Relaxed structures from a DFT study of an O vacancy in amorphous In-Ga-Zn oxide (In:Ga:Zn = 3:1:2)

They can include metastable forms and reference structures, such as a clean host or a free molecule. Learned potentials proposed many of the starting structures, and made any amorphous part.

A periodic cell (Ga12In36O95Zn24), relaxed in r2SCAN:
167
Lattice="13.0442 0 0 0 13.0442 0 0 0 13.0442" pbc="T T T"
O 11.774 10.007 0.081
O 3.373 0.048 0.184
O 5.95 1.47 0.243
O 8.963 9.642 0.192
O 8.955 1.695 0.618
In 2.275 11.295 0.568
Ga 12.203 1.413 0.815
O 1.259 8.046 0.752
In 7.583 0.156 0.919
O 0.929 1.742 0.913
O 9.65 4.24 1.019
O 8.276 6.865 1.064
In 10.263 11.228 1.081
O 6.355 4.413 1.22
O 11.741 12.753 1.236
O 3.676 5.679 1.293
Ga 7.993 8.629 1.352
O 6.167 8.937 1.39
O 3.494 2.45 1.535
Zn 5.293 7.089 1.661
O 4.215 11.197 1.683
In 10.143 6.122 1.787
In 12.781 9.094 1.796
In 4.529 0.535 1.904
Ga 9.559 2.702 2.047
Zn 4.477 4.044 2.098
O 8.66 11.927 2.163
O 11.401 2.36 2.303
In 2.319 7.059 2.252
O 1.187 11.04 2.356
O 11.226 7.771 2.506
O 6.373 0.292 2.748
In 1.899 1.916 2.804
O 11.367 10.409 2.789
O 3.976 8.194 2.919
O 8.459 9.033 3.088
In 12.46 12.141 3.104
In 7.224 4.593 3.235
In 5.082 10.06 3.212
O 11.563 5.22 3.255
O 8.354 2.764 3.383
O 0.968 3.653 3.424
O 5.932 6.397 3.44
Ga 12.161 3.545 3.533
O 0.855 8.124 3.491
O 5.493 3.409 3.642
O 8.772 5.969 3.686
O 0.747 0.502 3.838
O 3.413 0.647 3.816
In 7.588 11.331 3.846
O 2.796 5.806 3.928
Zn 2.329 12.02 3.862
Zn 10.26 9.299 3.968
In 12.295 6.914 4.202
In 7.413 7.64 4.182
In 6.809 1.625 4.309
O 3.458 10.546 4.524
Zn 1.891 9.317 4.643
O 11.345 12.739 4.743
Ga 1.795 4.569 4.821
In 4.217 7.062 4.843
O 9.114 10.462 5.219
O 7.866 13.007 5.165
O 12 3.023 5.301
O 11.456 8.467 5.334
Zn 4.902 3.966 5.404
O 2.948 3.387 5.6
O 7.428 4.309 5.634
In 12.593 1.072 5.678
O 0.467 5.624 5.703
Zn 8.894 5.577 5.652
O 5.614 8.419 5.702
O 0.964 10.804 5.676
O 5.531 2.068 5.995
O 2.765 8.195 6.001
In 3.454 1.355 6.064
O 8.1 7.508 6.086
In 10.141 12.127 6.269
O 4.872 5.671 6.415
In 4.351 10.054 6.427
Zn 12.593 9.74 6.526
O 1.391 0.699 6.563
Zn 12.12 4.461 6.621
O 10.531 5.708 6.697
O 3.591 12.151 6.787
Zn 1.362 7.11 6.856
In 8.171 9.583 6.927
Ga 1.712 11.935 6.939
Zn 7.221 12.526 6.936
Zn 11.012 7.579 7.09
O 6.253 10.886 7.132
O 11.121 0.77 7.278
In 7.088 3.106 7.291
In 6.38 6.988 7.39
O 12.884 8.096 7.609
O 11.731 11.136 7.571
O 7.626 1.141 7.767
O 8.944 11.444 7.837
Zn 10.27 2.251 7.939
Zn 4.001 5.325 8.146
O 9.77 8.649 8.057
O 3.634 1.538 8.259
O 8.931 3.501 8.33
O 11.545 3.866 8.405
Ga 9.894 5.097 8.414
O 8.093 6.048 8.354
O 2.273 6.413 8.401
O 3.977 9.711 8.503
O 7.129 8.666 8.593
Zn 3.894 12.755 8.618
O 1.425 11.784 8.748
Zn 12.507 12.627 8.73
O 5.974 4.058 8.799
Zn 3.311 7.955 9.029
O 5.012 6.881 9.129
In 10.432 10.393 9.114
O 3.059 3.991 9.192
O 0.035 1.318 9.306
In 5.876 10.348 9.254
In 1.933 2.071 9.436
Ga 8.673 7.656 9.437
Zn 0.072 8.135 9.544
O 10.28 6.474 9.642
In 7.762 0.689 9.73
Zn 7.27 5.017 9.899
In 4.683 2.925 9.986
O 7.272 11.768 9.986
In 1.665 5.323 10.159
O 1.85 8.732 10.202
O 4.311 11.833 10.204
In 12.123 2.846 10.308
In 2.46 10.724 10.31
O 11.32 12.072 10.348
O 11.866 9.36 10.408
O 6.059 1.473 10.532
O 9.465 1.531 10.532
O 12.986 6.423 10.51
O 9.138 9.296 10.543
O 0.963 3.47 10.802
Zn 5.89 7.541 10.801
O 7.68 6.726 10.86
O 3.262 1.611 11.052
Ga 11.329 5.946 11.097
O 10.85 4.188 11.179
O 6.098 9.46 11.23
Ga 10.454 0.237 11.445
O 2.824 6.36 11.548
Zn 12.554 10.877 11.484
In 7.915 10.692 11.636
In 4.914 0.2 11.727
O 7.564 4.026 11.739
O 1.212 11.561 11.812
O 4.738 3.945 11.92
In 10.543 8.687 12.016
Zn 2.108 8.117 12.068
O 11.489 1.634 12.161
In 9.42 3.129 12.179
O 3.236 9.818 12.347
O 9.288 12.222 12.399
Ga 4.13 5.58 12.518
O 5.536 6.775 12.647
Zn 7.403 5.899 12.714
O 10.848 6.782 12.658
O 6.375 11.848 12.75
Zn 2.472 1.842 12.798
Ga 6.215 3.242 12.841
In 5.15 10.111 13.035

A periodic cell (Ga12In36O95Zn24), relaxed in HSE06:
167
Lattice="13.0442 0 0 0 13.0442 0 0 0 13.0442" pbc="T T T"
In 5.15 10.136 0.022
O 11.769 10.001 0.098
O 3.418 0.057 0.191
O 5.944 1.501 0.221
O 8.976 9.661 0.213
In 2.28 11.337 0.506
O 8.91 1.708 0.602
Ga 12.18 1.419 0.828
O 0.908 1.756 0.841
O 1.282 8.079 0.775
In 7.566 0.163 0.941
O 9.576 4.27 0.985
O 8.288 6.887 1.081
In 10.284 11.251 1.116
O 6.332 4.436 1.235
O 3.669 5.722 1.285
O 11.746 12.756 1.261
Ga 8.02 8.648 1.373
O 6.19 8.954 1.38
O 3.446 2.529 1.51
Zn 5.321 7.075 1.669
In 10.139 6.104 1.797
In 12.75 9.039 1.781
O 4.146 11.16 1.792
In 4.539 0.721 1.86
Ga 9.513 2.736 2.014
Zn 4.441 4.103 2.119
O 11.347 2.441 2.224
O 8.648 11.927 2.169
In 2.341 7.085 2.274
O 1.268 11.175 2.333
O 11.226 7.751 2.497
O 6.331 0.346 2.721
In 1.831 1.958 2.747
O 11.441 10.417 2.783
O 4.026 8.164 2.924
O 8.499 9.018 3.108
In 12.562 12.164 3.114
In 7.199 4.583 3.245
In 5.185 9.977 3.218
O 11.55 5.216 3.252
O 8.313 2.761 3.353
O 0.96 3.746 3.352
Ga 12.167 3.527 3.505
O 5.97 6.411 3.463
O 0.857 8.117 3.485
Zn 2.8 11.801 3.463
O 5.463 3.418 3.637
O 3.293 0.621 3.682
O 0.344 0.925 3.669
O 8.769 5.924 3.701
O 2.833 5.806 3.924
In 7.62 11.321 3.869
Zn 10.31 9.347 3.991
In 12.295 6.901 4.187
In 7.483 7.605 4.185
In 6.785 1.636 4.308
O 3.556 10.412 4.555
Zn 1.906 9.268 4.711
Ga 1.784 4.583 4.782
O 11.488 12.522 4.842
In 4.236 7.054 4.872
O 7.795 13.014 5.13
O 11.95 3.052 5.279
O 11.461 8.432 5.341
O 9.121 10.469 5.252
Zn 4.857 3.944 5.409
In 12.539 1.098 5.628
O 2.906 3.366 5.56
O 7.431 4.237 5.634
Zn 8.876 5.522 5.669
O 0.461 5.614 5.69
O 0.978 10.673 5.739
O 5.607 8.397 5.768
O 5.479 2.049 5.975
O 2.759 8.105 6.024
In 3.399 1.348 6.053
O 8.1 7.508 6.1
In 10.243 12.047 6.348
O 1.368 0.634 6.408
O 4.888 5.65 6.429
In 4.416 10.066 6.455
Zn 12.092 4.457 6.606
Zn 12.604 9.69 6.592
O 10.504 5.689 6.716
O 3.607 12.151 6.734
Ga 1.731 11.91 6.846
Zn 1.343 7.058 6.878
Zn 7.258 12.525 6.914
In 8.184 9.576 6.954
Zn 10.989 7.558 7.093
O 11.1 0.781 7.228
O 6.294 10.882 7.159
In 7.061 3.09 7.302
In 6.377 7.007 7.404
O 12.862 8.038 7.646
O 11.777 11.103 7.667
O 7.593 1.138 7.778
Zn 10.26 2.259 7.911
O 8.979 11.422 7.863
O 9.773 8.645 8.085
O 3.545 1.535 8.229
Zn 4.012 5.337 8.17
O 8.908 3.496 8.325
O 11.526 3.846 8.411
Ga 9.883 5.078 8.427
O 8.078 6.051 8.36
O 2.273 6.406 8.436
O 4.007 9.722 8.51
O 7.137 8.674 8.616
Zn 3.758 12.742 8.603
O 1.537 11.838 8.7
O 5.966 4.034 8.811
Zn 12.579 12.604 8.78
Zn 3.314 7.961 9.011
O 5.022 6.896 9.137
O 3.07 4.002 9.224
In 10.437 10.374 9.161
O 0.039 1.332 9.297
In 5.894 10.368 9.275
In 1.926 2.104 9.443
Ga 8.672 7.647 9.446
Zn 0.068 8.118 9.575
In 7.739 0.692 9.73
O 10.262 6.444 9.658
Zn 7.259 5.019 9.897
In 4.676 2.934 10.011
O 7.283 11.775 10.019
In 1.67 5.332 10.184
O 1.859 8.748 10.207
O 4.302 11.847 10.191
In 12.12 2.841 10.315
In 2.478 10.72 10.286
O 11.862 9.345 10.442
O 11.328 12.069 10.374
O 6.033 1.463 10.512
O 9.43 1.51 10.548
O 12.981 6.405 10.533
O 9.139 9.298 10.572
O 0.951 3.483 10.785
Zn 5.91 7.57 10.812
O 7.68 6.729 10.863
O 3.256 1.614 11.039
Ga 11.321 5.935 11.109
O 10.853 4.172 11.195
O 6.1 9.491 11.255
Ga 10.438 0.231 11.455
Zn 12.543 10.872 11.514
O 2.82 6.371 11.564
In 4.912 0.2 11.707
O 7.558 4.031 11.742
In 7.92 10.7 11.664
O 1.222 11.549 11.77
O 4.736 3.967 11.925
In 10.535 8.69 12.038
Zn 2.122 8.134 12.079
O 11.469 1.624 12.159
In 9.403 3.121 12.162
O 3.26 9.849 12.358
O 9.294 12.213 12.423
Ga 4.137 5.602 12.522
Zn 7.428 5.92 12.718
O 5.548 6.782 12.651
O 10.847 6.791 12.656
Zn 2.453 1.863 12.766
O 6.355 11.861 12.776
Ga 6.211 3.278 12.852
